Relaxed structures from a DFT study of these cases:
- a top In atom (originally bonded to 5 O) carrying 1 HCOO (the surface has 1 H on its O atoms) on bare bixbyite In2O3(111)
- the reaction In(HCOO)* + HCOOH(g) → In(HCOO)2* + H* (on O) at a top In atom (originally bonded to 5 O) on bare bixbyite In2O3(111)
- a top In atom (originally bonded to 5 O) carrying 2 HCOO (the surface has 2 H on its O atoms) on bare bixbyite In2O3(111)

They can include metastable forms and reference structures, such as a clean host or a free molecule. Learned potentials proposed many of the starting structures, and made any amorphous part.

A slab (C2H4In48O76), relaxed in r2SCAN+rVV10 with the first 40 atoms held:
130
Lattice="14.3236 0 0 -7.1618 12.4046 0 0 0 27.5" pbc="T T F"
O -0.072 6.263 6
O 1.769 9.211 6
O -1.705 9.331 6
O 3.417 6.011 6.369
O -3.668 6.436 6.37
O 0.243 12.359 6.369
O 10.505 0.03 6.508
O 8.788 2.981 6.468
O 1.933 3.287 6.508
O 5.347 3.3 6.468
O 7.343 6.12 6.468
O 9.039 9.083 6.508
In -0.003 8.268 6.784
In 6.966 1.944 6.857
In 9.152 5.06 6.857
In 5.36 5.396 6.857
In -1.804 5.543 6.966
In 3.259 8.071 6.965
In -1.463 11.191 6.966
In 10.611 2.016 7.104
In 3.6 2.203 7.105
In 1.517 5.307 7.093
In 7.267 8.181 7.105
In -3.327 8.433 7.094
In 1.802 11.065 7.093
In 0.326 2.225 7.333
In -5.4 11.005 7.333
In 5.066 11.575 7.333
O 1.904 0.682 7.372
O 12.775 1.308 7.37
O 6.798 10.41 7.373
O 5.116 0.781 7.595
O 11.085 4.04 7.595
O 5.277 7.579 7.595
O -0.346 4.232 7.854
O 3.665 9.989 7.854
O -3.326 10.585 7.854
O 1.596 7.308 8.069
O -1.633 7.364 8.07
O 0.03 10.133 8.069
O 7.219 2.199 8.973
O 5.462 5.05 8.962
O 8.802 5.132 8.96
O 10.509 1.81 9.24
O 3.472 2.38 9.239
O 7.495 8.21 9.222
O -3.915 8.292 9.348
O 1.932 4.853 9.38
O 1.976 11.653 9.379
O 0.307 1.987 9.47
O -5.601 11.17 9.478
O 5.279 11.678 9.465
In 5.354 1.321 9.782
In 12.574 1.358 9.791
In 10.485 3.976 9.768
In 5.61 7.11 9.766
In 6.844 10.204 9.79
In 2.039 0.856 9.856
In 0.009 4.133 9.967
In 7.161 4.124 10.031
In -3.587 10.326 9.952
In 3.57 10.332 9.967
In 1.73 6.911 10.107
In -2.046 7.432 10.11
In 0.299 10.459 10.109
In 8.709 1.149 10.249
In 3.814 4.279 10.206
In 8.975 6.973 10.179
O -1.941 3.408 10.534
O -0.309 6.259 10.5
O 1.86 8.997 10.487
O -1.578 9.524 10.476
O 5.177 9.023 10.574
O -3.279 12.385 10.604
O 6.802 0.038 10.697
O 10.867 5.883 10.689
O 3.771 6.472 10.684
O 5.5 3.136 11.033
O 7.137 6.09 10.971
O 8.862 3.195 11.055
O 7.139 10.517 11.834
O 12.798 0.981 11.853
O 1.649 1.035 11.965
O 0.29 3.971 12.118
O -3.855 10.057 12.061
O 3.504 10.694 12.075
O 3.284 4.187 12.334
O 9.217 7.526 12.315
O 9.022 0.656 12.394
In -0.319 6.033 12.638
O 1.534 6.958 12.576
O -1.899 7.574 12.579
In 2.076 9.132 12.617
In -1.772 9.641 12.612
O 0.333 10.253 12.585
In -1.628 3.017 12.716
In 7.011 0.055 12.83
In 10.737 6.093 12.818
In 3.644 6.292 12.811
In 5.344 9.583 12.843
In -3.861 12.146 12.762
In 11.061 0.203 12.952
In 8.609 9.456 12.967
In 7.154 12.336 13.034
In 1.823 2.865 13.068
In 7.395 6.33 13.107
In 5.271 3.411 13.245
O 6.848 2.065 13.328
In 8.898 2.863 13.255
O 5.497 5.494 13.255
O -1.925 4.991 13.448
O 9.039 5.022 13.371
O 10.933 2.245 13.483
O 3.771 8.277 13.455
O -1.932 11.542 13.454
O 6.92 8.333 13.59
O 3.724 1.702 13.652
O -5.48 11.35 13.906
O 5.409 11.467 13.904
O -0.024 1.953 14.024
H 3.886 1.593 14.598
H -0.102 2.027 14.982
O 1.92 3.878 14.992
O 6.99 4.21 15.118
O 4.165 3.806 15.281
O 8.708 2.785 15.422
C 3.003 4.053 15.641
C 7.773 3.544 15.818
H 2.868 4.48 16.65
H 7.665 3.605 16.918

A slab (C2H4In48O76), relaxed in r2SCAN+rVV10 with the first 40 atoms held:
130
Lattice="14.3236 0 0 -7.1618 12.4046 0 0 0 27.5" pbc="T T F"
O -0.072 6.263 6
O 1.769 9.211 6
O -1.705 9.331 6
O 3.417 6.011 6.369
O -3.668 6.436 6.37
O 0.243 12.359 6.369
O 10.505 0.03 6.508
O 8.788 2.981 6.468
O 1.933 3.287 6.508
O 5.347 3.3 6.468
O 7.343 6.12 6.468
O 9.039 9.083 6.508
In -0.003 8.268 6.784
In 6.966 1.944 6.857
In 9.152 5.06 6.857
In 5.36 5.396 6.857
In -1.804 5.543 6.966
In 3.259 8.071 6.965
In -1.463 11.191 6.966
In 10.611 2.016 7.104
In 3.6 2.203 7.105
In 1.517 5.307 7.093
In 7.267 8.181 7.105
In -3.327 8.433 7.094
In 1.802 11.065 7.093
In 0.326 2.225 7.333
In -5.4 11.005 7.333
In 5.066 11.575 7.333
O 1.904 0.682 7.372
O 12.775 1.308 7.37
O 6.798 10.41 7.373
O 5.116 0.781 7.595
O 11.085 4.04 7.595
O 5.277 7.579 7.595
O -0.346 4.232 7.854
O 3.665 9.989 7.854
O -3.326 10.585 7.854
O 1.596 7.308 8.069
O -1.633 7.364 8.07
O 0.03 10.133 8.069
O 7.25 2.178 8.94
O 8.807 5.165 8.945
O 5.425 5.066 8.962
O 10.528 1.812 9.235
O 3.475 2.38 9.242
O 7.471 8.2 9.242
O 1.959 4.854 9.419
O -3.925 8.279 9.352
O 1.966 11.655 9.36
O 0.308 1.99 9.473
O -5.606 11.146 9.47
O 5.279 11.683 9.466
In 10.539 3.997 9.738
In 2.051 0.836 9.808
In 5.361 1.283 9.756
In 12.582 1.362 9.827
In 5.565 7.108 9.79
In 6.836 10.209 9.819
In 7.151 4.144 9.917
In -3.596 10.312 9.95
In 0.004 4.149 9.968
In 3.566 10.348 9.967
In 1.761 6.901 10.145
In -2.056 7.435 10.111
In 0.296 10.467 10.12
In 8.717 1.145 10.194
In 8.955 6.975 10.19
In 3.824 4.241 10.299
O -0.329 6.274 10.47
O 1.874 9.01 10.463
O -1.581 9.529 10.471
O -1.93 3.408 10.578
O 5.155 9.028 10.575
O -3.258 12.353 10.566
O 10.836 5.885 10.717
O 6.835 0.072 10.76
O 3.81 6.385 10.845
O 5.568 3.086 10.945
O 8.883 3.243 10.944
O 7.1 6.059 10.983
O 1.69 0.954 11.888
O 12.725 0.974 11.883
O 7.102 10.558 11.867
H 6.474 2.661 12.05
O 0.332 4.066 12.095
O -3.885 10.025 12.057
O 3.461 10.737 12.074
O 9.02 0.774 12.378
O 9.177 7.471 12.36
O 3.321 4.037 12.472
O 1.511 6.995 12.481
In -0.339 6.072 12.615
O -1.93 7.591 12.581
In 2.077 9.12 12.603
In -1.78 9.662 12.6
O 0.336 10.267 12.581
In -3.891 12.128 12.744
In -1.53 2.984 12.838
In 10.714 6.079 12.845
In 5.318 9.616 12.85
In 7.067 0.051 12.929
In 11.044 0.215 12.992
O 6.822 2.409 12.981
In 1.731 2.762 12.993
In 9.027 2.92 13.019
In 3.605 6.232 13.022
In 8.572 9.461 12.97
In 7.333 6.328 13.08
In 7.135 12.403 13.153
O -1.941 4.995 13.439
O 3.78 8.29 13.431
O -1.956 11.59 13.382
O 8.971 4.969 13.493
O 10.924 2.278 13.591
O 5.53 5.386 13.578
O 6.885 8.324 13.566
In 5.021 3.367 13.788
O 3.56 1.663 13.866
O -5.486 11.333 13.922
O 5.371 11.473 13.946
O 0.052 2.004 13.954
H 3.55 1.45 14.81
O 2.601 5.751 14.913
O 7.431 0.582 15.012
O 5.918 2.209 15.528
O 3.71 3.879 15.514
C 2.904 4.82 15.703
C 6.806 1.367 15.785
H 2.382 4.824 16.674
H 7.103 1.29 16.845

A slab (C2H4In48O76), relaxed in r2SCAN+rVV10 with the first 40 atoms held:
130
Lattice="14.3236 0 0 -7.1618 12.4046 0 0 0 27.5" pbc="T T F"
O -0.072 6.263 6
O 1.769 9.211 6
O -1.705 9.331 6
O 3.417 6.011 6.369
O -3.668 6.436 6.37
O 0.243 12.359 6.369
O 10.505 0.03 6.508
O 8.788 2.981 6.468
O 1.933 3.287 6.508
O 5.347 3.3 6.468
O 7.343 6.12 6.468
O 9.039 9.083 6.508
In -0.003 8.268 6.784
In 6.966 1.944 6.857
In 9.152 5.06 6.857
In 5.36 5.396 6.857
In -1.804 5.543 6.966
In 3.259 8.071 6.965
In -1.463 11.191 6.966
In 10.611 2.016 7.104
In 3.6 2.203 7.105
In 1.517 5.307 7.093
In 7.267 8.181 7.105
In -3.327 8.433 7.094
In 1.802 11.065 7.093
In 0.326 2.225 7.333
In -5.4 11.005 7.333
In 5.066 11.575 7.333
O 1.904 0.682 7.372
O 12.775 1.308 7.37
O 6.798 10.41 7.373
O 5.116 0.781 7.595
O 11.085 4.04 7.595
O 5.277 7.579 7.595
O -0.346 4.232 7.854
O 3.665 9.989 7.854
O -3.326 10.585 7.854
O 1.596 7.308 8.069
O -1.633 7.364 8.07
O 0.03 10.133 8.069
O 7.221 2.201 8.971
O 5.455 5.054 8.964
O 8.803 5.126 8.957
O 10.517 1.811 9.245
O 3.472 2.381 9.239
O 7.487 8.204 9.222
O -3.916 8.287 9.344
O 1.934 4.856 9.383
O 1.974 11.665 9.371
O 0.314 1.993 9.47
O -5.6 11.15 9.471
O 5.287 11.686 9.469
In 2.05 0.831 9.798
In 5.356 1.322 9.782
In 12.584 1.362 9.799
In 10.482 3.975 9.766
In 5.587 7.101 9.792
In 6.839 10.192 9.786
In 0.004 4.147 9.955
In 7.158 4.125 10.03
In -3.583 10.317 9.951
In 3.568 10.343 9.963
In 1.751 6.914 10.128
In -2.049 7.428 10.106
In 0.301 10.462 10.106
In 8.71 1.153 10.25
In 3.817 4.291 10.217
In 8.97 6.97 10.172
O -1.94 3.412 10.535
O -0.316 6.254 10.49
O 1.867 9.013 10.472
O -1.576 9.52 10.474
O 5.167 9.026 10.565
O -3.272 12.377 10.597
O 6.807 0.042 10.698
O 10.864 5.879 10.691
O 3.771 6.445 10.762
O 5.501 3.13 11.03
O 7.144 6.088 10.96
O 8.861 3.196 11.058
O 7.131 10.5 11.831
O 1.623 0.945 11.895
O 12.822 1.008 11.879
O 0.283 3.97 12.121
O -3.857 10.041 12.06
O 3.509 10.72 12.063
O 3.265 4.12 12.328
O 9.211 7.517 12.31
O 9.024 0.673 12.405
O 1.507 6.992 12.518
In -0.326 6.063 12.63
O -1.915 7.578 12.576
In 2.083 9.143 12.605
In -1.766 9.64 12.608
O 0.334 10.262 12.576
In -1.638 3.038 12.711
In 7.013 0.054 12.83
In 10.729 6.092 12.818
In 5.335 9.574 12.841
In -3.864 12.115 12.759
In 1.825 2.775 12.883
In 11.063 0.211 12.957
In 3.585 6.255 12.967
In 8.602 9.439 12.968
In 7.153 12.311 13.028
In 7.386 6.322 13.096
In 5.268 3.407 13.241
O 5.508 5.475 13.21
O 6.833 2.058 13.336
In 8.892 2.862 13.26
O 9.038 5.017 13.38
O 3.764 8.302 13.445
O -1.935 11.542 13.45
O 10.942 2.253 13.495
O -1.915 5.003 13.451
O 6.915 8.325 13.593
O 3.617 1.683 13.666
O -5.486 11.335 13.907
O 5.412 11.475 13.907
O 0.134 1.992 14.052
H 3.74 1.645 14.624
O 2.876 5.555 14.93
H 0.074 1.989 15.014
O 4.146 3.704 15.224
O 6.983 4.203 15.16
O 8.703 2.77 15.422
C 3.383 4.619 15.607
C 7.771 3.524 15.839
H 3.09 4.593 16.672
H 7.677 3.565 16.941

A slab (C2H4In48O76), relaxed in r2SCAN+rVV10 with the first 40 atoms held:
130
Lattice="14.3236 0 0 -7.1618 12.4046 0 0 0 27.5" pbc="T T F"
O -0.072 6.263 6
O 1.769 9.211 6
O -1.705 9.331 6
O 3.417 6.011 6.369
O -3.668 6.436 6.37
O 0.243 12.359 6.369
O 10.505 0.03 6.508
O 8.788 2.981 6.468
O 1.933 3.287 6.508
O 5.347 3.3 6.468
O 7.343 6.12 6.468
O 9.039 9.083 6.508
In -0.003 8.268 6.784
In 6.966 1.944 6.857
In 9.152 5.06 6.857
In 5.36 5.396 6.857
In -1.804 5.543 6.966
In 3.259 8.071 6.965
In -1.463 11.191 6.966
In 10.611 2.016 7.104
In 3.6 2.203 7.105
In 1.517 5.307 7.093
In 7.267 8.181 7.105
In -3.327 8.433 7.094
In 1.802 11.065 7.093
In 0.326 2.225 7.333
In -5.4 11.005 7.333
In 5.066 11.575 7.333
O 1.904 0.682 7.372
O 12.775 1.308 7.37
O 6.798 10.41 7.373
O 5.116 0.781 7.595
O 11.085 4.04 7.595
O 5.277 7.579 7.595
O -0.346 4.232 7.854
O 3.665 9.989 7.854
O -3.326 10.585 7.854
O 1.596 7.308 8.069
O -1.633 7.364 8.07
O 0.03 10.133 8.069
O 7.243 2.185 8.934
O 8.82 5.187 8.937
O 5.418 5.042 8.974
O 10.528 1.814 9.234
O 7.467 8.202 9.243
O 3.505 2.39 9.254
O -3.928 8.283 9.349
O 1.951 4.859 9.412
O 1.964 11.659 9.356
O 0.313 1.993 9.473
O -5.611 11.15 9.47
O 5.277 11.685 9.465
In 5.364 1.241 9.724
In 10.545 4 9.742
In 2.051 0.84 9.815
In 12.581 1.364 9.829
In 5.563 7.109 9.793
In 6.831 10.212 9.822
In 7.184 4.158 9.886
In 0 4.154 9.97
In -3.604 10.313 9.954
In 3.562 10.353 9.968
In 1.753 6.908 10.147
In -2.058 7.441 10.114
In 0.295 10.47 10.127
In 8.715 1.148 10.195
In 8.955 6.986 10.196
In 3.801 4.253 10.303
O -0.333 6.279 10.469
O 1.874 9.012 10.462
O -1.59 9.536 10.466
O -1.926 3.411 10.576
O 5.151 9.029 10.573
O -3.267 12.356 10.563
O 6.825 0.072 10.742
O 10.835 5.89 10.719
O 3.807 6.384 10.843
O 5.61 3.058 10.932
O 8.88 3.254 10.928
O 7.095 6.054 10.978
H 6.165 2.77 11.807
O 1.691 0.965 11.893
O 12.714 0.982 11.885
O 7.09 10.57 11.868
O 0.335 4.075 12.095
O -3.893 10.036 12.062
O 3.457 10.742 12.073
O 8.998 0.771 12.359
O 9.17 7.481 12.355
O 3.358 4.015 12.462
O 1.511 6.995 12.478
In -0.344 6.079 12.617
O -1.936 7.601 12.575
In 2.064 9.13 12.606
In -1.778 9.677 12.597
O 0.326 10.285 12.561
In -1.55 2.992 12.841
In 10.703 6.078 12.846
In -3.905 12.137 12.759
In 7.021 0.132 12.927
In 5.303 9.627 12.853
In 11.018 0.234 12.988
O 6.781 2.409 12.979
In 1.734 2.774 12.997
In 8.935 2.92 13.016
In 3.607 6.223 13.025
In 8.561 9.47 12.968
In 7.323 6.333 13.08
In 14.28 0.01 13.158
O -1.944 5.005 13.44
O 3.769 8.288 13.426
O -1.971 11.606 13.377
O 8.956 4.981 13.486
O 10.877 2.304 13.551
O 5.527 5.385 13.592
O 6.873 8.332 13.559
O 3.537 1.679 13.905
O 0.042 2.017 13.95
In 5.071 3.348 13.875
O -5.505 11.341 13.927
O 5.35 11.49 13.945
H 3.506 1.451 14.845
O 2.577 5.701 14.894
O 7.424 0.531 15.039
O 5.921 2.152 15.603
O 3.764 3.903 15.573
C 2.918 4.815 15.721
C 6.807 1.299 15.833
H 2.391 4.833 16.689
H 7.106 1.194 16.891

A slab (C2H4In48O76), relaxed in r2SCAN+rVV10 with the first 40 atoms held:
130
Lattice="14.3236 0 0 -7.1618 12.4046 0 0 0 27.5" pbc="T T F"
O -0.072 6.263 6
O 1.769 9.211 6
O -1.705 9.331 6
O 3.417 6.011 6.369
O -3.668 6.436 6.37
O 0.243 12.359 6.369
O 10.505 0.03 6.508
O 8.788 2.981 6.468
O 1.933 3.287 6.508
O 5.347 3.3 6.468
O 7.343 6.12 6.468
O 9.039 9.083 6.508
In -0.003 8.268 6.784
In 6.966 1.944 6.857
In 9.152 5.06 6.857
In 5.36 5.396 6.857
In -1.804 5.543 6.966
In 3.259 8.071 6.965
In -1.463 11.191 6.966
In 10.611 2.016 7.104
In 3.6 2.203 7.105
In 1.517 5.307 7.093
In 7.267 8.181 7.105
In -3.327 8.433 7.094
In 1.802 11.065 7.093
In 0.326 2.225 7.333
In -5.4 11.005 7.333
In 5.066 11.575 7.333
O 1.904 0.682 7.372
O 12.775 1.308 7.37
O 6.798 10.41 7.373
O 5.116 0.781 7.595
O 11.085 4.04 7.595
O 5.277 7.579 7.595
O -0.346 4.232 7.854
O 3.665 9.989 7.854
O -3.326 10.585 7.854
O 1.596 7.308 8.069
O -1.633 7.364 8.07
O 0.03 10.133 8.069
O 8.799 5.146 8.946
O 7.197 2.193 8.987
O 5.459 5.042 8.963
O 10.499 1.819 9.245
O 7.498 8.208 9.217
O 3.504 2.385 9.259
O -3.924 8.284 9.344
O 1.921 4.874 9.375
O 1.961 11.653 9.36
O 0.291 1.986 9.473
O -5.602 11.166 9.469
O 5.295 11.686 9.458
In 10.521 3.995 9.724
In 5.607 7.131 9.748
In 5.371 1.279 9.847
In 6.852 10.213 9.79
In 2.034 0.855 9.869
In 12.559 1.343 9.857
In 3.577 10.331 9.948
In 0.014 4.124 9.985
In 7.151 4.141 9.991
In -3.603 10.331 9.951
In 1.732 6.946 10.128
In -2.046 7.423 10.105
In 0.295 10.427 10.118
In 8.685 1.135 10.216
In 3.799 4.299 10.175
In 8.976 6.977 10.165
O -1.622 9.509 10.43
O -0.307 6.254 10.512
O 1.923 9.008 10.506
O -1.947 3.404 10.572
O 5.205 9.031 10.569
O -3.285 12.377 10.596
O 10.849 5.878 10.702
O 3.793 6.491 10.667
O 6.853 0.037 10.827
O 8.879 3.271 10.991
O 7.131 6.093 10.96
O 5.564 3.13 11.097
O 7.151 10.53 11.836
O 1.551 0.993 11.931
O 12.68 0.981 11.938
O 3.564 10.76 11.991
O -3.866 10.092 12.07
O 0.298 3.95 12.15
O 3.196 4.315 12.264
O 9.21 7.511 12.333
O 8.975 0.889 12.381
O 0.273 10.068 12.381
In -0.294 6.024 12.647
O 1.54 7.007 12.608
O -1.915 7.55 12.581
In -1.828 9.621 12.572
In 2.144 9.259 12.717
In -1.609 2.978 12.773
In 10.742 6.113 12.827
In 3.652 6.359 12.798
In 5.375 9.622 12.82
In -3.78 12.235 12.827
In 9.13 2.97 13.047
In 8.632 9.502 12.989
In 0.183 12.093 13.036
In 7.142 12.345 13.047
In 1.868 2.803 13.054
In 7.372 6.39 13.054
In 10.943 0.11 13.168
In 4.994 3.444 13.157
O 5.514 5.484 13.347
O 3.743 1.796 13.419
O -1.945 4.969 13.438
O -1.822 11.515 13.431
O 9.006 5.016 13.489
O 3.834 8.313 13.454
O 6.946 8.367 13.601
O 10.943 2.226 13.712
O -5.448 11.388 13.914
O 6.995 2.677 13.953
O 5.434 11.448 13.959
O -0.01 1.958 14.056
O 2.051 11.189 14.144
O 7.208 0.744 15.045
C 6.866 1.925 15.004
H -0.049 2.02 15.017
O 2.05 3.8 15.018
H 1.984 11.128 15.103
O 4.298 3.811 15.305
C 3.116 3.91 15.694
H 6.413 2.397 15.887
H 2.969 4.141 16.763
